Relaxed structures from a DFT study of interstitial H near the interface of Si4O5N2 on Si(001)

They can include metastable forms and reference structures, such as a clean host or a free molecule. Learned potentials proposed many of the starting structures, and made any amorphous part.

A periodic cell (H7N22O54Si154, charge -1), relaxed in r2SCAN:
237
Lattice="11.5491 0 0 0 11.5491 0 -0.5436 -0.5228 28.8671" pbc="T T T"
O 10.951 7.371 0.19
O 3.318 11.348 0.315
O 0.41 11.379 0.307
Si 10.316 11.446 0.499
Si 2.213 3.609 0.636
Si 9.333 3.909 0.604
O 5.17 6.067 0.587
Si 4.597 7.582 0.626
Si 4.963 11.29 0.604
Si 5.231 3.334 0.845
Si 9.495 7.498 1.006
Si 2.297 7.623 1.001
Si 1.863 11.382 1.115
Si 9.576 1.824 1.805
O 5.591 8.119 1.803
Si 5.486 5.29 2.04
Si 1.798 5.564 2.013
Si 9.56 9.619 1.972
Si 5.497 1.489 2.127
Si 1.846 1.865 2.211
Si 9.378 5.574 2.252
Si 5.549 9.702 2.272
Si 1.828 9.45 2.37
Si 7.594 1.746 3.258
Si 11.365 1.879 3.404
Si 7.391 5.645 3.433
Si 11.412 5.589 3.43
Si 7.621 9.682 3.393
Si 3.652 5.588 3.499
Si 11.35 9.477 3.513
Si 3.701 1.747 3.617
Si 3.701 9.584 3.726
Si 7.497 3.672 4.731
Si 7.496 7.642 4.716
Si 11.368 -0.083 4.78
Si 7.585 -0.04 4.819
Si 11.357 7.521 4.816
Si 3.7 3.706 4.906
Si 11.38 3.722 4.853
Si 3.699 7.534 4.871
Si 3.642 -0.083 5.038
Si 9.406 7.546 6.14
Si 1.67 -0.107 6.247
Si 5.654 -0.112 6.216
Si 9.479 -0.096 6.192
Si 1.746 3.692 6.23
Si 5.641 3.681 6.212
Si 9.414 3.71 6.16
Si 1.735 7.546 6.185
Si 5.636 7.569 6.188
Si 9.411 5.635 7.541
Si 1.702 9.482 7.534
Si 9.437 9.487 7.514
Si 1.717 1.785 7.605
Si 5.618 1.772 7.59
Si 9.448 1.799 7.571
Si 1.738 5.635 7.571
Si 5.642 5.633 7.551
Si 5.608 9.492 7.552
Si 3.668 1.744 8.914
Si 7.526 1.755 8.944
Si 3.687 5.631 8.91
Si 11.348 5.629 8.923
Si 3.638 9.491 8.869
Si 7.526 9.487 8.913
Si 11.35 9.482 8.905
Si 11.359 1.775 8.956
Si 7.524 5.625 8.951
Si 3.666 3.669 10.245
Si -0.186 -0.169 10.313
Si 3.643 -0.178 10.281
Si 7.508 -0.166 10.325
Si -0.186 3.689 10.291
Si 7.505 3.674 10.28
Si -0.185 7.58 10.273
Si 3.645 7.589 10.252
Si 7.515 7.575 10.284
Si 1.762 3.64 11.628
Si 9.426 3.627 11.616
Si 5.566 3.664 11.62
Si 5.561 7.642 11.614
Si 9.449 7.592 11.63
Si 1.75 -0.194 11.69
Si 5.541 -0.181 11.664
Si 9.442 -0.173 11.684
Si 1.734 7.544 11.658
Si 9.464 5.595 12.841
Si 5.496 5.667 12.842
Si 5.521 1.74 13.012
Si 1.741 5.562 12.958
Si 1.734 1.734 13.052
Si 9.429 1.74 13.055
Si 1.781 9.438 13.093
Si 5.588 9.501 13.119
Si 9.431 9.474 13.081
Si 7.48 5.736 14.018
Si -0.225 5.401 14.243
Si 3.663 5.643 14.326
Si -0.187 1.668 14.433
Si 7.444 1.7 14.351
Si -0.176 9.389 14.417
Si 3.641 1.774 14.457
Si 3.687 9.43 14.548
Si 7.53 9.601 14.515
Si 7.305 3.823 15.27
Si -0.158 7.316 15.532
Si 7.472 7.5 15.557
Si -0.187 -0.26 15.822
Si -0.28 3.565 15.825
Si 3.575 3.773 15.764
Si 3.686 -0.138 15.853
Si 3.687 7.437 15.9
Si 7.583 -0.016 16.029
Si 9.044 3.774 16.735
Si 9.417 6.976 16.712
Si 5.604 4.4 16.791
Si 5.745 6.752 16.95
Si 1.631 6.85 16.979
Si 1.715 0.073 17.12
H 1.706 1.572 17.132
Si 1.661 4.321 17.099
Si 5.554 -0.078 17.322
Si 9.631 -0.053 17.439
N 9.265 5.333 17.4
O 8.275 2.666 17.748
O 5.348 10.069 18.209
O 9.261 10.147 18.235
O 6.041 3.906 18.328
N 9.657 7.564 18.306
O 1.321 7.816 18.272
N 5.628 1.299 18.446
O 6.264 6.894 18.501
O 10.206 0.986 18.592
Si 6.884 2.543 18.608
O 1.906 3.609 18.561
Si 9.674 5.975 18.924
Si 9.33 8.907 19.282
Si 1.82 -0.171 19.494
O 11.113 5.446 19.458
O 3.419 8.597 19.531
N 3.554 -0.161 19.644
Si 4.415 9.881 19.56
Si 1.799 8.323 19.743
Si 4.514 1.27 19.816
Si 7.128 7.028 19.877
N 1.008 1.373 20.004
N 7.754 8.636 19.953
Si 10.832 1.133 20.121
O 7.404 2.3 20.11
Si 1.857 2.936 20.052
N 8.481 5.895 20.128
N 1.237 9.897 20.22
O 10.401 8.976 20.445
N 3.445 2.473 20.577
O 1.413 6.995 20.691
O 7.534 -0.319 20.775
Si 0.439 5.653 20.822
O 5.404 9.665 20.822
O 10.136 2.375 20.92
H 6.142 6.796 20.935
O 10.538 -0.19 20.965
O 1.26 4.208 20.975
Si 7.019 9.716 21.03
Si 7.048 1.164 21.238
N 5.37 1.161 21.356
Si -0.099 10.022 21.407
Si 9.029 5.614 21.732
Si 3.892 1.62 22.103
N 10.759 5.855 22.05
H 2.954 0.507 22.186
O 8.666 4.111 22.215
Si 9.269 2.614 22.282
H -0.205 8.992 22.443
O 7.988 1.62 22.474
O 8.114 6.657 22.575
O 7.36 9.254 22.565
O 0.793 11.02 22.626
Si 7.265 7.816 23.3
O 5.677 7.433 23.357
O 10.203 2.404 23.58
O 3.997 2.146 23.652
Si 10.98 6.118 23.745
H 1.252 4.638 23.791
O 10.83 7.658 24.242
Si 1.093 11.104 24.181
N 0.891 5.42 24.32
O 3.282 8.139 24.282
H 7.144 4.38 24.405
O 2.619 0.032 24.524
O 9.651 5.484 24.456
Si 4.746 7.552 24.671
O 0.165 0.685 24.914
N 7.861 7.782 24.91
Si 3.667 1.169 24.953
Si 10.513 1.739 25.017
N 0.913 9.57 24.996
N 7.156 4.993 25.209
Si 8.436 6.127 25.318
O 5.022 0.429 25.444
O 4.645 6.082 25.395
Si 2.224 8.593 25.445
Si 10.974 8.827 25.357
O 9.822 9.963 25.412
O 9.223 0.977 25.643
N 5.408 8.672 25.801
O 10.886 2.952 26.014
Si 1.389 5.625 25.959
Si 7.09 8.88 26.016
N 7.306 10.602 26.022
O 1.811 7.172 26.125
O 3.091 2.08 26.157
Si 5.782 5.208 26.19
Si 8.938 11.053 26.238
O 2.54 4.598 26.46
O 2.978 9.438 26.595
Si 5.989 -0.016 26.672
N 5.152 3.742 26.835
O 10.956 8.088 26.811
N 8.943 6.263 26.937
N 0.053 5.377 27.027
Si 3.452 3.392 27.05
Si 4.463 9.156 27.134
O 6.551 1.337 27.379
Si -0.381 3.747 27.375
O 6.347 6.1 27.438
Si 10.524 6.649 27.441
O 7.48 8.451 27.545
O 9.248 11.023 27.837
Si 7.682 6.872 27.939
N 5.113 10.587 27.863
Si 6.131 2.809 27.955
O 0.769 2.921 28.155
O 4.367 7.944 28.192
O 9.977 3.746 28.444
O 7.497 3.505 28.473
H 1.255 7.349 28.506
N 3.226 3.05 28.756

A periodic cell (H7N22O54Si154, charge +1), relaxed in r2SCAN:
237
Lattice="11.5491 0 0 0 11.5491 0 -0.5436 -0.5228 28.8671" pbc="T T T"
O 10.88 7.355 0.121
O 0.385 11.343 0.29
O 3.283 11.301 0.3
Si 10.294 11.424 0.494
Si 9.307 3.832 0.577
O 5.123 6.024 0.579
Si 4.531 7.532 0.641
Si 4.92 11.245 0.632
Si 2.191 3.547 0.663
Si 5.191 3.29 0.862
Si 9.465 7.453 1.037
Si 2.24 7.58 1.028
Si 1.832 11.341 1.115
Si 9.55 1.782 1.816
O 5.561 8.085 1.775
Si 5.462 5.256 2.039
Si 1.779 5.512 2.027
Si 9.533 9.593 1.965
Si 5.473 1.448 2.139
Si 1.827 1.814 2.23
Si 9.389 5.506 2.233
Si 5.522 9.658 2.281
Si 1.801 9.421 2.384
Si 7.573 1.713 3.266
Si 11.345 1.851 3.413
Si 11.403 5.549 3.443
Si 7.388 5.609 3.41
Si 7.599 9.652 3.394
Si 3.639 5.559 3.507
Si 11.323 9.454 3.517
Si 3.684 1.716 3.633
Si 3.679 9.555 3.736
Si 7.489 3.649 4.728
Si 7.493 7.607 4.706
Si 7.574 -0.069 4.824
Si 11.346 7.496 4.815
Si 11.353 11.444 4.787
Si 3.693 3.682 4.913
Si 11.372 3.691 4.866
Si 3.688 7.508 4.877
Si 3.635 11.438 5.05
Si 9.4 7.529 6.139
Si 9.47 -0.109 6.196
Si 1.742 3.678 6.237
Si 5.639 3.67 6.211
Si 9.406 3.696 6.162
Si 1.726 7.532 6.188
Si 5.634 7.552 6.183
Si 5.649 11.423 6.223
Si 1.661 11.43 6.253
Si 5.645 5.623 7.549
Si 9.414 5.625 7.539
Si 1.703 9.472 7.536
Si 9.44 9.476 7.511
Si 1.721 1.777 7.612
Si 5.622 1.766 7.591
Si 9.448 1.791 7.571
Si 1.739 5.625 7.576
Si 5.613 9.478 7.55
Si 3.677 1.753 8.918
Si 7.532 1.758 8.942
Si 3.695 5.632 8.91
Si 7.529 5.628 8.947
Si 11.35 5.629 8.924
Si 3.645 9.495 8.868
Si 7.534 9.488 8.908
Si 11.353 9.483 8.904
Si 11.361 1.779 8.957
Si 3.66 7.595 10.248
Si -0.176 -0.161 10.31
Si 3.66 -0.168 10.279
Si 7.523 -0.161 10.316
Si -0.176 3.695 10.294
Si 3.684 3.678 10.256
Si 7.521 3.681 10.274
Si -0.175 7.585 10.27
Si 7.531 7.581 10.276
Si 9.435 3.646 11.616
Si 1.773 3.659 11.633
Si 5.597 3.688 11.624
Si 1.75 7.559 11.648
Si 9.462 7.606 11.625
Si 5.583 7.662 11.603
Si 1.765 -0.169 11.682
Si 5.565 -0.16 11.657
Si 9.454 -0.154 11.679
Si 9.479 5.616 12.841
Si 5.539 5.698 12.841
Si 5.565 1.76 13.008
Si 1.758 5.589 12.958
Si 1.752 1.756 13.057
Si 9.444 1.761 13.052
Si 1.81 9.462 13.071
Si 5.618 9.524 13.104
Si 9.45 9.494 13.07
Si 7.513 5.779 14.041
Si -0.211 5.44 14.243
Si 3.699 5.675 14.303
Si -0.18 1.711 14.434
Si 7.479 1.73 14.375
Si 3.683 1.81 14.434
Si -0.145 9.418 14.386
Si 3.719 9.46 14.522
Si 7.557 9.626 14.508
Si 7.327 3.862 15.284
Si -0.118 7.367 15.52
Si 7.523 7.554 15.592
Si 3.62 3.808 15.739
Si -0.17 -0.241 15.794
Si 3.754 -0.104 15.816
Si -0.26 3.615 15.828
Si 3.739 7.475 15.868
Si 7.626 -0.012 16.046
Si 9.072 3.864 16.739
Si 5.625 4.447 16.803
Si 9.488 7.092 16.757
Si 1.692 6.879 16.919
Si 1.762 0.183 17.01
H 1.741 1.682 17.021
Si 1.71 4.374 17.048
Si 5.778 6.799 16.955
Si 5.596 -0.049 17.321
Si 9.689 -0.03 17.443
N 9.286 5.437 17.404
O 8.31 2.772 17.78
O 1.387 7.836 18.232
O 5.384 10.112 18.244
N 5.667 1.34 18.438
O 6.042 3.955 18.354
N 9.774 7.644 18.404
O 10.265 1.155 18.467
O 1.998 3.717 18.538
O 6.266 6.97 18.529
O 9.468 10.256 18.45
Si 6.91 2.605 18.605
Si 9.71 6.016 18.929
Si 1.862 -0.044 19.341
O 11.141 5.447 19.442
Si 9.39 8.952 19.4
N 3.573 -0.104 19.637
O 3.422 8.671 19.595
Si 4.44 9.94 19.579
Si 1.81 8.383 19.682
Si 4.558 1.32 19.796
N 1.059 1.498 19.935
Si 7.144 7.064 19.883
Si 10.876 1.357 19.973
Si 1.948 3.041 20.011
N 7.808 8.664 20.015
N 1.183 10.002 20.027
O 7.421 2.327 20.111
N 8.498 5.926 20.122
N 3.507 2.536 20.564
O 1.355 7.111 20.687
O 7.567 -0.302 20.81
O 10.556 0.017 20.806
Si 0.471 5.693 20.786
O 10.367 9.046 20.752
O 10.164 2.531 20.858
O 5.425 9.691 20.851
O 1.36 4.305 20.957
H 6.194 6.837 20.978
Si 7.034 9.746 21.066
Si -0.124 10.247 21.116
Si 7.065 1.191 21.232
N 5.387 1.167 21.354
Si 9.049 5.616 21.7
N 10.777 5.82 22.012
H 2.918 0.564 22.105
Si 3.903 1.645 22.075
Si 9.288 2.659 22.239
O 8.649 4.149 22.245
O 8.033 1.643 22.448
O 8.219 6.679 22.618
O 7.393 9.274 22.613
O 0.493 10.53 22.597
Si 7.381 7.835 23.328
O 10.23 2.418 23.526
O 5.846 7.364 23.511
O 3.989 2.103 23.645
H 1.53 5.151 23.67
Si 10.963 6.136 23.682
O 10.623 7.762 23.904
H 0.512 8.812 24.106
Si 1.029 10.942 24.096
H 6.925 4.513 24.225
N 0.872 5.544 24.331
O 3.313 7.971 24.311
O 2.506 0.032 24.351
O 9.716 5.485 24.533
O 0.046 0.519 24.711
Si 4.777 7.443 24.722
N 1.007 9.383 24.783
Si 3.584 1.108 24.909
Si 10.499 1.673 24.932
N 8.123 7.854 24.98
N 7.061 4.937 25.135
Si 9.878 8.416 25.197
O 4.9 0.312 25.439
Si 8.419 5.875 25.394
O 4.594 5.956 25.364
O 9.726 9.994 25.359
Si 2.235 8.47 25.459
O 9.174 0.978 25.579
N 5.427 8.548 25.862
O 10.986 2.807 25.964
Si 1.348 5.591 26.003
O 3.01 2.002 26.127
Si 7.063 8.869 26.125
N 7.244 10.572 26.063
Si 8.867 -0.459 26.24
Si 5.703 5.105 26.2
O 1.803 7.122 26.257
O 2.484 4.52 26.438
O 10.579 7.804 26.51
O 2.976 9.431 26.517
Si 5.889 -0.059 26.682
N 5.094 3.647 26.823
Si 3.385 3.304 27.046
N -0.011 5.255 27.007
N 8.801 5.975 27.017
Si 4.415 9.102 27.158
O 6.48 1.289 27.352
Si -0.383 3.599 27.352
O 6.249 6.04 27.414
Si 10.394 6.45 27.42
O 7.53 8.329 27.575
O 9.235 11.032 27.812
N 5.074 10.519 27.877
Si 6.077 2.748 27.978
Si 7.592 6.729 28.008
O 0.759 2.827 28.171
O 4.264 7.88 28.179
O 9.918 3.57 28.343
O 7.448 3.453 28.464
H 1.174 7.305 28.54
N 3.193 2.985 28.751

A periodic cell (H7N22O54Si154, net moment 1 μB), relaxed in r2SCAN:
237
Lattice="11.5491 0 0 0 11.5491 0 -0.5436 -0.5228 28.8671" pbc="T T T"
O 10.911 7.292 0.163
O 0.395 11.348 0.298
O 3.303 11.321 0.323
Si 10.3 11.415 0.497
Si 9.297 3.84 0.57
O 5.147 6.021 0.591
Si 4.945 11.249 0.624
Si 2.194 3.554 0.652
Si 4.57 7.532 0.652
Si 5.195 3.28 0.826
Si 9.467 7.445 1.004
Si 2.27 7.584 1.014
Si 1.845 11.348 1.119
Si 9.559 1.786 1.81
O 5.552 8.068 1.837
Si 5.469 5.232 2.036
Si 1.789 5.522 2.02
Si 9.55 9.578 1.959
Si 5.484 1.453 2.135
Si 1.835 1.824 2.231
Si 9.375 5.513 2.228
Si 5.532 9.66 2.285
Si 1.816 9.419 2.377
Si 7.582 1.717 3.263
Si 11.351 1.856 3.41
Si 7.386 5.601 3.417
Si 11.4 5.555 3.426
Si 7.614 9.649 3.389
Si 3.645 5.557 3.504
Si 11.336 9.452 3.512
Si 3.694 1.72 3.629
Si 3.686 9.563 3.738
Si 7.493 3.646 4.734
Si 7.494 7.607 4.704
Si 7.58 -0.069 4.818
Si 11.352 7.495 4.811
Si 11.36 11.445 4.782
Si 3.695 3.683 4.914
Si 11.375 3.7 4.858
Si 3.694 7.51 4.872
Si 3.638 11.444 5.051
Si 9.403 7.529 6.136
Si 9.474 -0.109 6.193
Si 1.742 3.68 6.236
Si 5.64 3.669 6.215
Si 9.411 3.697 6.163
Si 1.731 7.531 6.185
Si 5.636 7.553 6.184
Si 5.654 11.424 6.221
Si 1.664 11.432 6.253
Si 9.415 5.627 7.54
Si 1.705 9.472 7.535
Si 9.441 9.476 7.51
Si 1.72 1.778 7.613
Si 5.622 1.764 7.593
Si 9.451 1.79 7.571
Si 1.741 5.626 7.577
Si 5.645 5.624 7.551
Si 5.614 9.479 7.551
Si 3.676 1.752 8.921
Si 7.533 1.758 8.944
Si 3.694 5.631 8.915
Si 7.53 5.628 8.949
Si 11.351 5.63 8.925
Si 3.645 9.494 8.87
Si 7.534 9.488 8.91
Si 11.354 9.483 8.904
Si 11.361 1.778 8.959
Si -0.178 -0.163 10.312
Si 3.656 -0.169 10.284
Si 7.521 -0.161 10.321
Si -0.178 3.695 10.295
Si 3.682 3.677 10.261
Si 7.518 3.681 10.277
Si -0.177 7.585 10.273
Si 3.657 7.595 10.254
Si 7.528 7.581 10.281
Si 9.434 3.644 11.619
Si 1.768 3.659 11.636
Si 5.594 3.686 11.631
Si 9.46 7.606 11.63
Si 5.58 7.66 11.611
Si 1.761 -0.171 11.687
Si 5.562 -0.161 11.664
Si 9.453 -0.156 11.684
Si 1.745 7.559 11.655
Si 9.477 5.614 12.844
Si 5.533 5.696 12.851
Si 5.56 1.759 13.018
Si 1.753 5.587 12.964
Si 1.743 1.756 13.06
Si 9.441 1.761 13.057
Si 1.801 9.462 13.081
Si 5.612 9.523 13.113
Si 9.446 9.494 13.076
Si 7.512 5.775 14.045
Si -0.217 5.437 14.251
Si 3.69 5.675 14.313
Si -0.186 1.709 14.442
Si 7.478 1.725 14.383
Si 3.67 1.813 14.439
Si -0.155 9.419 14.4
Si 3.71 9.46 14.531
Si 7.553 9.624 14.517
Si 7.325 3.859 15.289
Si -0.128 7.363 15.53
Si 7.526 7.549 15.595
Si -0.186 -0.238 15.811
Si 3.732 -0.099 15.82
Si -0.266 3.612 15.838
Si 3.608 3.808 15.751
Si 3.729 7.475 15.88
Si 7.619 -0.014 16.059
Si 9.064 3.857 16.752
Si 5.62 4.444 16.805
Si 9.484 7.082 16.778
Si 1.678 6.88 16.935
Si 1.744 0.172 17.031
H 1.726 1.671 17.046
Si 5.776 6.798 16.952
Si 1.699 4.372 17.071
Si 5.578 -0.041 17.314
N 9.285 5.426 17.415
Si 9.679 -0.042 17.479
O 8.301 2.758 17.785
O 1.356 7.842 18.237
O 5.36 10.109 18.209
N 5.649 1.341 18.437
O 6.039 3.952 18.352
N 9.772 7.63 18.417
O 10.242 1.118 18.532
O 6.28 6.971 18.511
O 9.472 10.232 18.464
Si 6.899 2.597 18.613
O 1.98 3.707 18.556
Si 9.7 6.003 18.95
Si 1.841 -0.058 19.368
Si 9.385 8.932 19.424
O 11.131 5.438 19.462
O 3.41 8.661 19.547
N 3.558 -0.109 19.619
Si 4.424 9.933 19.551
Si 1.802 8.371 19.694
Si 4.538 1.315 19.8
Si 7.135 7.055 19.889
Si 10.864 1.321 20.036
N 1.043 1.483 19.957
Si 1.921 3.034 20.035
N 7.798 8.658 20.016
O 7.402 2.315 20.117
N 8.482 5.917 20.126
N 1.18 9.987 20.063
N 3.483 2.52 20.577
O 1.355 7.097 20.685
O 7.557 -0.308 20.809
Si 0.442 5.697 20.822
O 10.367 9.021 20.768
O 5.413 9.693 20.807
O 10.595 -0.009 20.907
O 10.143 2.501 20.893
H 6.141 6.828 20.939
O 1.323 4.29 20.979
Si 7.016 9.737 21.071
Si 7.047 1.178 21.241
Si -0.112 10.193 21.187
N 5.366 1.151 21.353
Si 9.01 5.641 21.734
N 10.745 5.865 22.032
H 2.895 0.521 22.094
Si 3.878 1.609 22.081
O 8.621 4.151 22.23
Si 9.253 2.668 22.264
H 3.173 9.603 22.254
O 7.999 1.645 22.461
O 8.094 6.689 22.562
O 7.314 9.266 22.606
O 0.515 10.38 22.681
Si 7.226 7.813 23.322
O 5.637 7.426 23.371
O 10.182 2.444 23.558
O 3.947 2.047 23.652
H 1.253 4.727 23.741
Si 10.957 6.161 23.721
O 10.795 7.747 24.07
Si 1.003 10.893 24.169
H 7.073 4.378 24.338
N 0.859 5.463 24.312
O 3.223 8.081 24.345
O 2.511 -0.065 24.375
O 9.645 5.534 24.463
O 0.056 0.559 24.644
Si 4.706 7.508 24.693
Si 3.58 1.041 24.92
Si 10.484 1.673 24.943
N 7.832 7.748 24.924
N 0.876 9.484 25.128
N 7.108 4.949 25.171
Si 8.382 6.084 25.321
Si 10.901 8.756 25.342
O 4.913 0.271 25.424
O 4.599 6.023 25.376
O 9.786 9.919 25.428
Si 2.192 8.502 25.549
O 9.201 0.927 25.596
N 5.375 8.618 25.824
O 10.99 2.794 25.979
Si 1.346 5.55 25.968
Si 7.057 8.831 26.038
N 7.269 10.553 26.024
O 3.028 1.952 26.138
Si 5.732 5.141 26.169
O 1.805 7.078 26.224
Si 8.897 11.02 26.239
O 2.476 4.471 26.396
Si 5.93 -0.081 26.656
O 10.875 7.916 26.72
O 2.956 9.383 26.657
N 5.096 3.67 26.795
N 8.866 6.155 26.947
Si 3.401 3.288 27.016
N 0.002 5.258 27.011
Si 4.45 9.102 27.175
O 6.49 1.297 27.304
Si -0.398 3.619 27.352
O 6.29 6.033 27.419
Si 10.456 6.513 27.427
O 7.451 8.381 27.556
O 9.226 11.016 27.832
Si 6.079 2.752 27.929
N 5.098 10.539 27.883
Si 7.623 6.795 27.951
O 0.723 2.83 28.195
O 4.371 7.887 28.221
O 9.892 3.6 28.331
O 7.433 3.446 28.475
H 1.206 7.308 28.527
N 3.189 2.985 28.731

A periodic cell (H7N22O54Si154, net moment 1 μB), relaxed in r2SCAN:
237
Lattice="11.5491 0 0 0 11.5491 0 -0.5436 -0.5228 28.8671" pbc="T T T"
O 10.879 7.355 0.122
O 0.394 11.336 0.267
O 3.282 11.297 0.286
Si 10.304 11.423 0.497
Si 9.305 3.826 0.578
O 5.123 6.022 0.575
Si 4.53 7.529 0.637
Si 4.918 11.245 0.635
Si 2.193 3.548 0.669
Si 5.19 3.288 0.867
Si 9.466 7.454 1.045
Si 2.242 7.578 1.031
Si 1.834 11.338 1.108
Si 9.55 1.777 1.812
O 5.57 8.091 1.755
Si 5.464 5.254 2.039
Si 1.778 5.51 2.029
Si 9.535 9.597 1.966
Si 5.474 1.444 2.137
Si 1.826 1.812 2.225
Si 9.389 5.501 2.232
Si 5.527 9.658 2.277
Si 1.803 9.422 2.383
Si 7.574 1.714 3.257
Si 11.346 1.846 3.408
Si 11.401 5.55 3.441
Si 7.389 5.609 3.408
Si 7.602 9.649 3.392
Si 3.641 5.558 3.505
Si 11.326 9.452 3.518
Si 3.684 1.716 3.628
Si 3.683 9.553 3.732
Si 7.484 3.648 4.729
Si 7.497 7.606 4.71
Si 7.578 -0.068 4.82
Si 11.345 7.494 4.82
Si 11.356 11.442 4.79
Si 3.691 3.68 4.911
Si 11.37 3.689 4.862
Si 3.688 7.507 4.879
Si 3.64 11.436 5.046
Si 9.401 7.528 6.145
Si 9.471 -0.112 6.197
Si 1.74 3.678 6.236
Si 5.636 3.674 6.213
Si 9.404 3.695 6.16
Si 1.727 7.532 6.191
Si 5.635 7.552 6.184
Si 5.653 11.423 6.221
Si 1.666 11.425 6.252
Si 5.64 5.623 7.548
Si 9.417 5.622 7.538
Si 1.706 9.47 7.538
Si 5.614 9.479 7.548
Si 9.44 9.475 7.51
Si 1.722 1.776 7.608
Si 5.621 1.767 7.588
Si 9.449 1.79 7.567
Si 1.738 5.623 7.574
Si 3.677 1.752 8.918
Si 7.532 1.759 8.939
Si 3.692 5.633 8.913
Si 7.529 5.628 8.943
Si 11.351 5.627 8.925
Si 3.648 9.493 8.872
Si 7.535 9.489 8.908
Si 11.354 9.484 8.905
Si 11.361 1.777 8.954
Si -0.177 -0.16 10.311
Si 3.659 -0.168 10.282
Si 7.521 -0.161 10.317
Si -0.172 3.693 10.295
Si 3.683 3.678 10.257
Si 7.521 3.681 10.272
Si -0.175 7.584 10.271
Si 3.659 7.593 10.254
Si 7.531 7.581 10.275
Si 9.436 3.645 11.614
Si 1.774 3.657 11.634
Si 5.597 3.687 11.622
Si 1.749 7.559 11.648
Si 9.462 7.607 11.623
Si 5.585 7.66 11.603
Si 1.763 -0.168 11.681
Si 5.564 -0.159 11.657
Si 9.453 -0.153 11.679
Si 9.48 5.617 12.839
Si 5.54 5.697 12.841
Si 5.564 1.761 13.008
Si 1.759 5.589 12.957
Si 1.753 1.755 13.059
Si 9.443 1.762 13.053
Si 1.809 9.463 13.068
Si 5.618 9.525 13.103
Si 9.448 9.494 13.069
Si 7.514 5.778 14.043
Si -0.211 5.442 14.244
Si 3.699 5.676 14.304
Si -0.18 1.712 14.435
Si 7.478 1.732 14.377
Si 3.685 1.811 14.436
Si -0.146 9.419 14.385
Si 3.716 9.46 14.522
Si 7.556 9.625 14.511
Si 7.326 3.863 15.289
Si -0.12 7.369 15.521
Si 7.521 7.553 15.593
Si 3.62 3.809 15.741
Si -0.173 -0.24 15.794
Si 3.755 -0.104 15.817
Si -0.259 3.618 15.829
Si 3.737 7.477 15.869
Si 7.626 -0.013 16.046
Si 9.073 3.865 16.739
Si 5.623 4.449 16.805
Si 9.487 7.094 16.755
Si 1.691 6.879 16.916
Si 1.761 0.185 17.008
H 1.735 1.683 17.034
Si 1.709 4.378 17.045
Si 5.776 6.797 16.955
Si 5.598 -0.05 17.318
Si 9.688 -0.028 17.44
N 9.285 5.438 17.407
O 8.312 2.777 17.79
O 1.385 7.836 18.235
O 5.387 10.115 18.252
N 5.668 1.34 18.441
O 6.04 3.955 18.36
N 9.773 7.645 18.407
O 10.263 1.155 18.471
O 1.996 3.722 18.54
O 6.263 6.973 18.532
O 9.47 10.262 18.458
Si 6.91 2.607 18.606
Si 9.71 6.018 18.927
Si 1.861 -0.043 19.337
O 11.14 5.448 19.447
Si 9.39 8.954 19.4
N 3.572 -0.103 19.642
O 3.421 8.673 19.602
Si 4.44 9.942 19.582
Si 1.809 8.384 19.682
Si 4.558 1.321 19.795
N 1.058 1.5 19.938
Si 7.145 7.065 19.882
Si 10.875 1.358 19.974
Si 1.946 3.043 20.01
N 7.808 8.665 20.018
N 1.182 10.003 20.028
O 7.419 2.328 20.115
N 8.498 5.928 20.123
N 3.507 2.538 20.564
O 1.354 7.113 20.691
O 7.566 -0.302 20.815
O 10.557 0.02 20.811
Si 0.471 5.694 20.787
O 10.366 9.048 20.755
O 10.164 2.532 20.861
O 5.424 9.692 20.856
O 1.36 4.306 20.961
H 6.197 6.839 20.98
Si 7.033 9.746 21.068
Si -0.124 10.249 21.116
Si 7.063 1.192 21.233
N 5.385 1.167 21.356
Si 9.049 5.617 21.7
N 10.777 5.821 22.015
H 2.915 0.567 22.105
Si 3.902 1.647 22.074
Si 9.287 2.66 22.241
O 8.648 4.15 22.246
O 8.03 1.645 22.45
O 8.22 6.68 22.619
O 7.392 9.274 22.615
O 0.494 10.531 22.596
Si 7.381 7.834 23.33
O 10.228 2.418 23.528
O 5.847 7.362 23.51
O 3.988 2.104 23.644
H 1.524 5.142 23.67
Si 10.961 6.136 23.684
O 10.622 7.761 23.907
H 0.51 8.813 24.105
Si 1.03 10.942 24.095
H 6.927 4.513 24.227
O 2.506 0.033 24.349
N 0.87 5.542 24.331
O 3.314 7.968 24.308
O 9.713 5.484 24.533
O 0.046 0.519 24.709
Si 4.779 7.441 24.724
N 1.009 9.383 24.779
Si 3.585 1.109 24.91
Si 10.499 1.674 24.935
N 8.122 7.854 24.981
N 7.061 4.938 25.135
Si 9.876 8.415 25.2
O 4.9 0.312 25.437
Si 8.418 5.874 25.398
O 4.596 5.955 25.363
O 9.725 9.994 25.356
Si 2.237 8.469 25.456
O 9.175 0.977 25.579
N 5.427 8.549 25.86
O 10.992 2.807 25.962
Si 1.347 5.589 26.004
O 3.009 2.005 26.123
Si 7.061 8.87 26.127
N 7.245 10.572 26.06
Si 8.868 -0.46 26.244
Si 5.703 5.103 26.203
O 1.801 7.123 26.252
O 2.485 4.52 26.433
O 10.579 7.804 26.512
O 2.978 9.434 26.508
Si 5.888 -0.06 26.683
N 5.094 3.646 26.822
Si 3.386 3.304 27.05
N -0.012 5.256 27.005
N 8.802 5.977 27.019
Si 4.413 9.101 27.158
O 6.48 1.289 27.346
Si -0.382 3.598 27.354
O 6.252 6.043 27.411
Si 10.394 6.451 27.425
O 7.53 8.329 27.574
O 9.237 11.028 27.812
N 5.074 10.517 27.874
Si 6.075 2.746 27.983
Si 7.594 6.73 28.015
O 0.766 2.833 28.168
O 4.253 7.871 28.165
O 9.913 3.563 28.334
O 7.45 3.453 28.453
H 1.176 7.305 28.542
N 3.195 2.984 28.748
